Relaxed structures from a DFT study of Si on C's site in SiC (P63mc)

They can include metastable forms and reference structures, such as a clean host or a free molecule. Learned potentials proposed many of the starting structures, and made any amorphous part.

A periodic cell (C199Si201), relaxed in HSE06:
400
Lattice="15.3638 0 0 -7.6819 13.3055 0 0 0 20.1123" pbc="T T T"
Si 0 5.324 -0.001
Si -1.536 7.984 -0.001
Si 1.536 7.984 -0.001
Si -3.071 10.644 0
Si 0 10.645 0
Si 3.071 10.644 -0.001
Si 0 0 1.863
C 3.151 0.002 1.886
C 6.169 0.003 1.883
C 9.195 0.003 1.883
C 12.213 0.002 1.886
C 1.576 2.728 1.886
C 4.613 2.664 1.887
C 7.682 2.664 1.884
C 10.751 2.664 1.887
C 13.787 2.728 1.886
C 0 5.332 1.888
C 3.086 5.341 1.883
C 6.148 5.321 1.884
C 9.216 5.321 1.884
C 12.277 5.341 1.883
C -1.536 7.984 1.886
C 1.536 7.984 1.886
C 4.6 7.962 1.883
C 7.682 7.979 1.887
C 10.764 7.962 1.883
C -3.065 10.64 1.888
C 0 10.644 1.886
C 3.065 10.64 1.888
C 6.108 10.577 1.886
C 9.256 10.577 1.886
Si 3.079 1.778 2.524
Si 6.149 1.776 2.514
Si 9.214 1.776 2.514
Si 12.285 1.778 2.524
Si 4.612 4.438 2.514
Si 7.682 4.436 2.513
Si 10.751 4.438 2.514
Si -1.561 4.475 2.514
Si 1.561 4.475 2.514
Si -3.073 7.097 2.516
Si 0 7.102 2.515
Si 3.072 7.097 2.516
Si 6.145 7.092 2.514
Si 9.219 7.092 2.514
Si -4.587 9.716 2.515
Si 4.587 9.716 2.514
Si -1.532 9.755 2.515
Si 1.531 9.755 2.515
Si 7.682 9.751 2.524
Si -3.026 12.42 2.514
Si 0 12.418 2.516
Si 3.026 12.42 2.514
Si 0 2.018 2.601
Si -5.934 12.297 2.601
Si 5.934 12.297 2.601
C 3.07 1.773 4.419
C 6.146 1.774 4.408
C 9.217 1.774 4.408
C 12.293 1.773 4.419
C -1.541 4.445 4.41
C 1.541 4.445 4.41
C 4.609 4.436 4.408
C 7.682 4.436 4.406
C 10.754 4.436 4.408
C -3.073 7.097 4.409
C 0 7.099 4.408
C 3.072 7.097 4.409
C 6.145 7.096 4.408
C 9.218 7.096 4.408
C -4.603 9.749 4.41
C 4.603 9.749 4.41
C -1.534 9.756 4.408
C 1.534 9.756 4.408
C 7.682 9.761 4.418
C -3.062 12.418 4.41
C 0 12.418 4.409
C 3.062 12.418 4.41
C 0 1.821 4.47
C -6.106 12.396 4.47
C 6.105 12.396 4.47
Si 0 0 5.012
Si 6.15 0.001 5.033
Si 9.213 0.001 5.033
Si 4.61 2.662 5.031
Si 7.682 2.662 5.029
Si 10.753 2.662 5.031
Si -3.076 5.326 5.033
Si 0 5.327 5.03
Si 3.076 5.326 5.033
Si 6.146 5.322 5.029
Si 9.217 5.322 5.029
Si -4.608 7.979 5.033
Si -1.536 7.984 5.03
Si 1.536 7.984 5.03
Si 4.607 7.979 5.033
Si 7.682 7.982 5.031
Si -3.069 10.643 5.03
Si 0 10.644 5.03
Si 3.069 10.643 5.03
Si 3.093 0.001 5.057
Si 12.27 0.001 5.057
Si -1.547 2.679 5.057
Si 1.547 2.679 5.057
Si -6.136 10.627 5.057
Si 6.135 10.627 5.057
C 0 0 6.909
C 3.082 0.004 6.934
C 6.147 0.002 6.918
C 9.216 0.002 6.918
C 12.281 0.004 6.934
C 1.544 2.668 6.934
C 4.611 2.663 6.918
C 7.682 2.662 6.915
C 10.752 2.663 6.918
C 13.819 2.668 6.934
C 0 5.323 6.916
C 3.075 5.323 6.918
C 6.146 5.322 6.915
C 9.218 5.322 6.915
C 12.289 5.323 6.918
C -1.537 7.984 6.915
C 1.536 7.984 6.915
C 4.609 7.981 6.918
C 7.682 7.981 6.918
C 10.754 7.981 6.918
C -3.072 10.644 6.916
C 0 10.645 6.915
C 3.072 10.644 6.916
C 6.144 10.635 6.934
C 9.22 10.635 6.934
Si 1.537 0.888 7.547
Si 7.682 0.889 7.546
Si 13.826 0.888 7.547
Si 6.147 3.549 7.545
Si 9.216 3.549 7.545
Si -1.537 6.21 7.544
Si 1.537 6.21 7.544
Si 4.61 6.209 7.546
Si 7.682 6.208 7.545
Si 10.753 6.209 7.546
Si -3.073 8.87 7.544
Si 0 8.871 7.544
Si 3.073 8.87 7.544
Si -1.536 11.532 7.544
Si 1.535 11.532 7.544
Si 7.682 11.531 7.547
Si 4.615 0.891 7.553
Si 10.749 0.891 7.553
Si 0 3.551 7.551
Si 3.079 3.552 7.553
Si 12.285 3.552 7.553
Si 6.146 8.864 7.553
Si 9.218 8.864 7.553
Si -4.607 11.53 7.551
Si 4.606 11.53 7.551
C 1.536 0.887 9.437
C 4.612 0.89 9.441
C 7.682 0.889 9.436
C 10.751 0.89 9.441
C 13.827 0.887 9.437
C 6.147 3.549 9.436
C 9.217 3.549 9.436
C 0 3.55 9.439
C 3.076 3.55 9.441
C 12.287 3.55 9.441
C -1.537 6.21 9.435
C 1.537 6.21 9.435
C 4.61 6.209 9.436
C 7.682 6.208 9.436
C 10.753 6.209 9.436
C -3.073 8.87 9.435
C 0 8.871 9.435
C 3.073 8.87 9.435
C 6.146 8.867 9.441
C 9.218 8.867 9.441
C -4.608 11.531 9.439
C -1.536 11.532 9.435
C 1.536 11.532 9.435
C 4.607 11.531 9.439
C 7.682 11.532 9.437
Si 0 0 10.056
Si 3.074 0.001 10.056
Si 6.147 0.001 10.058
Si 9.216 0.001 10.058
Si 12.29 0.001 10.056
Si -1.538 2.662 10.056
Si 1.537 2.662 10.056
Si 4.612 2.663 10.06
Si 7.682 2.662 10.057
Si 10.752 2.663 10.06
Si -3.074 5.324 10.058
Si 0 5.324 10.056
Si 3.074 5.324 10.058
Si 6.146 5.322 10.057
Si 9.218 5.322 10.057
Si -4.609 7.982 10.058
Si -1.537 7.984 10.056
Si 1.536 7.984 10.056
Si 4.609 7.982 10.058
Si 7.682 7.98 10.06
Si -6.146 10.643 10.056
Si -3.071 10.644 10.056
Si 0 10.645 10.056
Si 3.071 10.644 10.056
Si 6.145 10.643 10.056
C 0 0 11.939
C 3.074 0 11.94
C 6.147 0 11.942
C 9.216 0 11.942
C 12.289 0 11.94
C -1.537 2.663 11.94
C 1.537 2.663 11.94
C 4.611 2.663 11.943
C 7.682 2.662 11.943
C 10.753 2.663 11.943
C -3.074 5.324 11.942
C 0 5.325 11.939
C 3.073 5.324 11.942
C 6.146 5.322 11.943
C 9.218 5.322 11.943
C -4.609 7.982 11.942
C -1.536 7.984 11.941
C 1.536 7.984 11.941
C 4.608 7.982 11.942
C 7.682 7.982 11.943
C -6.145 10.644 11.94
C -3.071 10.644 11.939
C 0 10.644 11.941
C 3.071 10.644 11.939
C 6.145 10.644 11.94
Si 0 1.775 12.565
Si 3.074 1.775 12.567
Si 6.146 1.774 12.571
Si 9.217 1.774 12.571
Si 12.289 1.775 12.567
Si -1.537 4.438 12.566
Si 1.536 4.438 12.566
Si 4.609 4.436 12.571
Si 7.682 4.436 12.571
Si 10.754 4.436 12.571
Si -3.072 7.097 12.57
Si 0 7.098 12.57
Si 3.072 7.097 12.57
Si 6.145 7.096 12.571
Si 9.219 7.096 12.571
Si -4.607 9.756 12.566
Si -1.536 9.757 12.57
Si 1.535 9.757 12.57
Si 4.607 9.756 12.566
Si 7.682 9.756 12.567
Si -6.145 12.419 12.565
Si -3.071 12.417 12.566
Si 0 12.418 12.57
Si 3.07 12.417 12.566
Si 6.145 12.419 12.565
C 0 1.776 14.454
C 3.074 1.775 14.456
C 6.146 1.774 14.462
C 9.217 1.774 14.462
C 12.29 1.775 14.456
C -1.536 4.441 14.454
C 1.536 4.441 14.454
C 4.609 4.436 14.462
C 7.682 4.436 14.462
C 10.755 4.436 14.462
C -3.072 7.097 14.461
C 0 7.098 14.461
C 3.072 7.097 14.461
C 6.145 7.096 14.462
C 9.219 7.096 14.462
C -4.605 9.755 14.454
C -1.535 9.757 14.461
C 1.535 9.757 14.461
C 4.604 9.755 14.454
C 7.682 9.756 14.456
C -6.144 12.418 14.454
C -3.068 12.416 14.454
C 0 12.418 14.461
C 3.068 12.416 14.454
C 6.144 12.418 14.454
Si 0 0 15.071
Si 6.146 -0.001 15.081
Si 9.217 -0.001 15.081
Si -1.537 2.668 15.068
Si 1.537 2.668 15.068
Si 4.609 2.662 15.08
Si 7.682 2.662 15.083
Si 10.754 2.662 15.08
Si -3.073 5.324 15.081
Si 0 5.325 15.08
Si 3.072 5.324 15.081
Si 6.145 5.322 15.083
Si 9.218 5.322 15.083
Si -4.608 7.983 15.081
Si -1.536 7.984 15.083
Si 1.536 7.984 15.083
Si 4.608 7.983 15.081
Si 7.682 7.983 15.08
Si -6.14 10.641 15.068
Si -3.071 10.644 15.08
Si 0 10.644 15.083
Si 3.071 10.644 15.08
Si 6.14 10.641 15.068
Si -4.603 13.303 15.068
Si 4.603 13.303 15.068
C -1.538 2.674 16.946
C 1.538 2.674 16.946
C -6.135 10.637 16.946
C 6.135 10.637 16.946
C -4.597 13.301 16.946
C 4.597 13.301 16.946
C 0 0 16.959
C 6.147 -0.001 16.966
C 9.216 -0.001 16.966
C 4.61 2.662 16.966
C 7.682 2.662 16.968
C 10.754 2.662 16.966
C -3.073 5.325 16.966
C 0 5.325 16.967
C 3.073 5.325 16.966
C 6.146 5.322 16.968
C 9.218 5.322 16.968
C -4.607 7.982 16.966
C -1.536 7.984 16.969
C 1.536 7.984 16.969
C 4.607 7.982 16.966
C 7.682 7.983 16.966
C -3.071 10.644 16.967
C 0 10.644 16.969
C 3.071 10.644 16.967
Si 1.562 0.902 17.548
Si 13.801 0.902 17.548
Si 7.682 11.502 17.548
Si 4.613 0.887 17.593
Si 7.682 0.888 17.595
Si 10.751 0.887 17.593
Si 0 3.55 17.588
Si 6.146 3.549 17.597
Si 9.218 3.549 17.597
Si 3.075 3.552 17.593
Si 12.289 3.552 17.593
Si -1.537 6.21 17.597
Si 1.536 6.21 17.597
Si 4.609 6.209 17.595
Si 7.682 6.209 17.597
Si 10.754 6.209 17.595
Si -3.072 8.87 17.597
Si 0 8.871 17.598
Si 3.072 8.87 17.597
Si 6.143 8.867 17.593
Si 9.22 8.867 17.593
Si -4.608 11.531 17.588
Si -1.536 11.532 17.597
Si 1.536 11.532 17.597
Si 4.608 11.531 17.588
C 1.577 0.911 19.419
C 13.786 0.911 19.419
C 7.682 11.485 19.419
C 4.615 0.888 19.485
C 7.682 0.889 19.485
C 10.749 0.888 19.485
C 0 3.549 19.485
C 6.146 3.549 19.489
C 9.218 3.549 19.489
C 3.076 3.553 19.485
C 12.288 3.553 19.485
C -1.537 6.21 19.489
C 1.537 6.21 19.489
C 4.611 6.209 19.485
C 7.682 6.209 19.489
C 10.753 6.209 19.485
C -3.073 8.87 19.489
C 0 8.871 19.491
C 3.072 8.87 19.489
C 6.143 8.866 19.485
C 9.221 8.866 19.485
C -4.609 11.531 19.485
C -1.536 11.532 19.489
C 1.536 11.532 19.489
C 4.608 11.531 19.485
Si 0 0 19.826
Si 3.08 -0.001 20.105
Si 6.15 0.001 20.109
Si 9.213 0.001 20.109
Si 12.284 -0.001 20.104
Si -1.539 2.668 20.105
Si 1.539 2.668 20.105
Si 4.609 2.662 20.11
Si 7.682 2.662 20.11
Si 10.754 2.662 20.11
Si -3.076 5.326 20.109
Si 3.076 5.326 20.109
Si 6.146 5.322 20.11
Si 9.218 5.322 20.11
Si -4.608 7.979 20.109
Si 4.608 7.979 20.109
Si 7.682 7.983 20.11
Si -6.141 10.639 20.105
Si 6.141 10.639 20.105

A periodic cell (C199Si201, charge +1, net moment 1 μB), relaxed in DD-r2SCAN (15.1% exact exchange):
400
Lattice="15.3472 0 0 -7.6736 13.291 0 0 0 20.0951" pbc="T T T"
Si 7.673 13.255 1.835
C 3.157 0.004 1.883
C 6.164 0.004 1.88
C 9.182 0.004 1.88
C 12.19 0.004 1.883
C 1.565 2.686 1.876
C 4.611 2.662 1.884
C 7.673 2.664 1.882
C 10.736 2.662 1.884
C 13.782 2.685 1.876
C 0 5.316 1.884
C 3.081 5.324 1.879
C 6.141 5.319 1.883
C 9.205 5.319 1.883
C 12.266 5.323 1.879
C -1.534 7.971 1.884
C 1.533 7.971 1.884
C 4.597 7.958 1.88
C 7.673 7.979 1.886
C 10.749 7.958 1.88
C -6.112 10.589 1.883
C -3.059 10.629 1.886
C 0 10.631 1.884
C 3.059 10.629 1.886
C 6.111 10.588 1.883
Si 3.094 1.772 2.528
Si 6.147 1.774 2.513
Si 9.2 1.774 2.513
Si 12.253 1.772 2.528
Si 4.613 4.433 2.514
Si 7.673 4.433 2.512
Si 10.734 4.433 2.514
Si -1.554 4.47 2.518
Si 1.554 4.47 2.518
Si -3.066 7.089 2.516
Si 0 7.093 2.514
Si 3.066 7.089 2.516
Si 6.14 7.087 2.514
Si 9.207 7.087 2.514
Si -4.577 9.714 2.517
Si -1.528 9.742 2.514
Si 1.527 9.742 2.514
Si 4.576 9.714 2.517
Si 7.673 9.745 2.529
Si -3.011 12.405 2.515
Si 0 12.404 2.514
Si 3.011 12.405 2.514
Si 0 2.049 2.628
Si -5.898 12.304 2.62
Si 5.898 12.303 2.62
C 3.072 1.769 4.416
C 6.141 1.772 4.404
C 9.206 1.772 4.404
C 12.274 1.769 4.416
C -1.539 4.433 4.405
C 1.539 4.433 4.405
C 4.606 4.43 4.404
C 7.673 4.431 4.403
C 10.741 4.43 4.404
C -3.069 7.086 4.404
C 0 7.086 4.403
C 3.068 7.086 4.404
C 6.139 7.089 4.404
C 9.208 7.089 4.404
C -4.598 9.739 4.407
C -1.532 9.743 4.404
C 1.532 9.743 4.404
C 4.597 9.739 4.407
C 7.673 9.753 4.417
C -3.057 12.403 4.407
C 0 12.403 4.405
C 3.056 12.403 4.407
C 0 1.808 4.454
C -6.096 12.385 4.47
C 6.095 12.385 4.47
Si 6.146 0.001 5.032
Si 9.2 0.001 5.032
Si 4.612 2.66 5.031
Si 7.673 2.66 5.027
Si 10.734 2.66 5.031
Si 0 5.319 5.031
Si 3.076 5.319 5.031
Si 6.141 5.317 5.027
Si 9.206 5.317 5.027
Si 12.27 5.319 5.031
Si -1.534 7.973 5.028
Si 1.534 7.973 5.028
Si 4.603 7.968 5.031
Si 7.673 7.972 5.03
Si 10.744 7.968 5.031
Si -3.063 10.629 5.03
Si 0 10.631 5.028
Si 3.062 10.629 5.03
Si 7.673 13.278 5.025
Si 3.098 0.001 5.064
Si 12.249 0.001 5.064
Si 1.558 2.671 5.058
Si 13.789 2.671 5.058
Si 6.127 10.611 5.059
Si 9.219 10.611 5.059
C 0 -0.001 6.906
C 3.08 0.003 6.932
C 6.141 0.001 6.913
C 9.206 0.001 6.913
C 12.266 0.003 6.931
C 1.54 2.66 6.926
C 4.607 2.659 6.913
C 7.673 2.659 6.91
C 10.739 2.659 6.913
C 13.806 2.66 6.926
C 0 5.315 6.91
C 3.07 5.315 6.911
C 6.139 5.316 6.909
C 9.207 5.316 6.909
C 12.276 5.315 6.911
C -4.604 7.972 6.912
C -1.535 7.973 6.909
C 1.534 7.973 6.909
C 4.603 7.972 6.912
C 7.673 7.972 6.913
C -3.068 10.632 6.911
C 0 10.632 6.909
C 3.068 10.632 6.911
C 6.136 10.623 6.929
C 9.211 10.623 6.929
Si 1.538 0.884 7.546
Si 7.673 0.888 7.542
Si 13.809 0.884 7.546
Si 0 3.546 7.547
Si 3.077 3.547 7.548
Si 6.141 3.546 7.541
Si 9.205 3.546 7.541
Si 12.27 3.547 7.548
Si -1.536 6.202 7.54
Si 1.535 6.202 7.54
Si 4.605 6.201 7.541
Si 7.673 6.201 7.541
Si 10.741 6.201 7.541
Si -3.069 8.859 7.54
Si 0 8.86 7.539
Si 3.068 8.859 7.54
Si 6.138 8.852 7.549
Si 9.208 8.852 7.549
Si -4.6 11.516 7.549
Si -1.533 11.519 7.541
Si 1.533 11.519 7.541
Si 4.599 11.516 7.549
Si 7.673 11.514 7.546
Si 4.612 0.89 7.551
Si 10.734 0.89 7.551
C 1.534 0.885 9.43
C 4.607 0.888 9.434
C 7.673 0.887 9.429
C 10.739 0.888 9.434
C 13.812 0.885 9.43
C 0 3.545 9.43
C 3.072 3.545 9.432
C 6.14 3.545 9.428
C 9.207 3.545 9.428
C 12.275 3.545 9.432
C -1.535 6.202 9.427
C 1.535 6.202 9.427
C 4.605 6.202 9.428
C 7.673 6.201 9.428
C 10.742 6.202 9.428
C -3.07 8.86 9.427
C 0 8.86 9.427
C 3.069 8.859 9.427
C 6.139 8.857 9.433
C 9.208 8.857 9.433
C -4.603 11.518 9.432
C -1.534 11.519 9.428
C 1.534 11.519 9.428
C 4.602 11.518 9.432
C 7.673 11.518 9.43
Si 3.072 0 10.05
Si 12.275 0 10.05
Si -1.536 2.659 10.049
Si 1.536 2.659 10.049
Si -3.071 5.318 10.05
Si 0 5.318 10.048
Si 3.07 5.318 10.05
Si 6.139 5.316 10.05
Si 9.207 5.316 10.05
Si -1.535 7.974 10.048
Si 1.534 7.974 10.048
Si -6.138 10.631 10.05
Si -3.067 10.631 10.049
Si 0 10.632 10.049
Si 3.067 10.631 10.049
Si 6.138 10.631 10.05
Si 0 -0.001 10.05
Si 6.141 0 10.051
Si 9.206 0 10.051
Si 4.607 2.66 10.053
Si 7.673 2.659 10.05
Si 10.739 2.66 10.053
Si -4.604 7.973 10.05
Si 4.603 7.973 10.05
Si 7.673 7.971 10.053
C 0 0 11.929
C 3.071 0 11.93
C 6.14 0 11.932
C 9.206 0 11.932
C 12.276 0 11.93
C -1.536 2.66 11.93
C 1.535 2.659 11.93
C 4.606 2.66 11.933
C 7.673 2.659 11.932
C 10.741 2.66 11.933
C -3.071 5.318 11.931
C 0 5.318 11.928
C 3.07 5.318 11.931
C 6.139 5.317 11.932
C 9.208 5.317 11.932
C -4.604 7.973 11.931
C -1.535 7.975 11.931
C 1.534 7.975 11.931
C 4.603 7.973 11.931
C 7.673 7.973 11.933
C -6.138 10.632 11.93
C -3.068 10.632 11.93
C 0 10.632 11.931
C 3.067 10.632 11.93
C 6.138 10.632 11.93
Si 0 1.773 12.553
Si 3.071 1.773 12.555
Si 6.14 1.772 12.56
Si 9.207 1.772 12.56
Si 12.276 1.773 12.555
Si -1.535 4.434 12.554
Si 1.535 4.434 12.554
Si 4.604 4.432 12.56
Si 7.673 4.431 12.56
Si 10.742 4.432 12.56
Si -3.069 7.089 12.559
Si 0 7.09 12.558
Si 3.068 7.089 12.559
Si 6.138 7.088 12.56
Si 9.209 7.088 12.56
Si -4.602 9.745 12.555
Si -1.534 9.746 12.559
Si 1.533 9.746 12.559
Si 4.601 9.745 12.555
Si 7.673 9.745 12.556
Si -6.138 12.405 12.554
Si -3.067 12.403 12.555
Si 0 12.404 12.559
Si 3.066 12.403 12.555
Si 6.138 12.405 12.554
C 0 1.775 14.441
C 3.071 1.774 14.443
C 6.139 1.772 14.449
C 9.207 1.772 14.449
C 12.276 1.774 14.443
C -1.535 4.436 14.441
C 1.535 4.436 14.441
C 4.604 4.432 14.449
C 7.673 4.431 14.449
C 10.743 4.432 14.449
C -3.069 7.09 14.448
C 0 7.091 14.448
C 3.068 7.09 14.448
C 6.138 7.089 14.449
C 9.209 7.089 14.449
C -4.6 9.745 14.442
C -1.534 9.746 14.448
C 1.533 9.746 14.448
C 4.599 9.745 14.442
C 7.673 9.746 14.444
C -6.137 12.405 14.441
C -3.065 12.403 14.441
C 0 12.404 14.448
C 3.064 12.403 14.441
C 6.137 12.405 14.441
Si 0 0.001 15.053
Si 6.14 0 15.066
Si 9.206 0 15.066
Si -1.536 2.666 15.051
Si 1.536 2.666 15.051
Si 4.605 2.659 15.065
Si 7.673 2.659 15.068
Si 10.742 2.659 15.065
Si -3.07 5.319 15.066
Si 0 5.32 15.064
Si 3.069 5.319 15.066
Si 6.139 5.317 15.069
Si 9.208 5.317 15.069
Si -4.603 7.975 15.067
Si -1.535 7.975 15.068
Si 1.534 7.975 15.068
Si 4.603 7.975 15.067
Si 7.673 7.975 15.067
Si -6.134 10.63 15.053
Si -3.067 10.632 15.065
Si 0 10.633 15.069
Si 3.067 10.632 15.065
Si 6.133 10.63 15.053
Si -4.597 13.289 15.051
Si 4.596 13.289 15.051
C 0 0.002 16.943
C -1.538 2.672 16.929
C 1.537 2.672 16.929
C -6.129 10.627 16.933
C 6.128 10.627 16.933
C -4.591 13.287 16.93
C 4.59 13.287 16.93
C 6.141 0 16.951
C 9.205 0 16.951
C 4.605 2.66 16.951
C 7.673 2.66 16.953
C 10.741 2.66 16.951
C -3.07 5.32 16.951
C 0 5.319 16.95
C 3.07 5.32 16.951
C 6.139 5.318 16.954
C 9.207 5.318 16.954
C -4.603 7.975 16.952
C -1.534 7.975 16.954
C 1.534 7.975 16.954
C 4.602 7.975 16.952
C 7.673 7.976 16.952
C -3.067 10.633 16.951
C 0 10.633 16.954
C 3.067 10.633 16.951
Si 1.564 0.902 17.523
Si 13.783 0.902 17.523
Si 7.673 11.491 17.527
Si 4.61 0.888 17.574
Si 7.673 0.888 17.578
Si 10.736 0.888 17.574
Si 0 3.547 17.565
Si 3.073 3.549 17.572
Si 6.14 3.546 17.58
Si 9.207 3.546 17.58
Si 12.274 3.549 17.572
Si -1.535 6.204 17.578
Si 1.535 6.204 17.578
Si 4.605 6.204 17.578
Si 7.673 6.204 17.581
Si 10.742 6.204 17.578
Si -3.069 8.861 17.579
Si 0 8.861 17.581
Si 3.068 8.861 17.579
Si 6.136 8.859 17.575
Si 9.21 8.859 17.575
Si -4.601 11.519 17.569
Si -1.534 11.519 17.58
Si 1.533 11.519 17.58
Si 4.601 11.519 17.569
C 1.579 0.91 19.396
C 13.768 0.91 19.396
C 7.673 11.478 19.405
C 4.611 0.888 19.467
C 7.673 0.89 19.468
C 10.735 0.888 19.467
C 0 3.544 19.464
C 3.072 3.549 19.468
C 6.139 3.547 19.472
C 9.207 3.547 19.472
C 12.274 3.549 19.468
C -1.535 6.202 19.472
C 1.534 6.202 19.472
C 4.605 6.204 19.469
C 7.673 6.206 19.473
C 10.741 6.204 19.469
C -3.069 8.861 19.472
C 0 8.861 19.473
C 3.068 8.861 19.472
C 6.136 8.86 19.47
C 9.211 8.861 19.47
C -4.602 11.521 19.467
C -1.534 11.52 19.472
C 1.533 11.52 19.472
C 4.601 11.521 19.467
Si 0 0.013 19.779
Si 3.083 -0.001 20.08
Si 6.146 0.002 20.09
Si 9.201 0.002 20.09
Si 12.263 -0.001 20.08
Si -1.538 2.664 20.068
Si 1.538 2.664 20.068
Si 4.607 2.66 20.09
Si 7.673 2.661 20.091
Si 10.739 2.66 20.09
Si -3.073 5.32 20.086
Si 0 5.319 20.087
Si 3.072 5.32 20.086
Si 6.14 5.319 20.092
Si 9.207 5.319 20.092
Si -4.602 7.973 20.089
Si -1.534 7.975 20.092
Si 1.534 7.975 20.092
Si 4.601 7.973 20.089
Si 7.673 7.978 20.093
Si -6.131 10.632 20.081
Si -3.065 10.632 20.092
Si 0 10.632 20.093
Si 3.064 10.632 20.092
Si 6.131 10.632 20.081
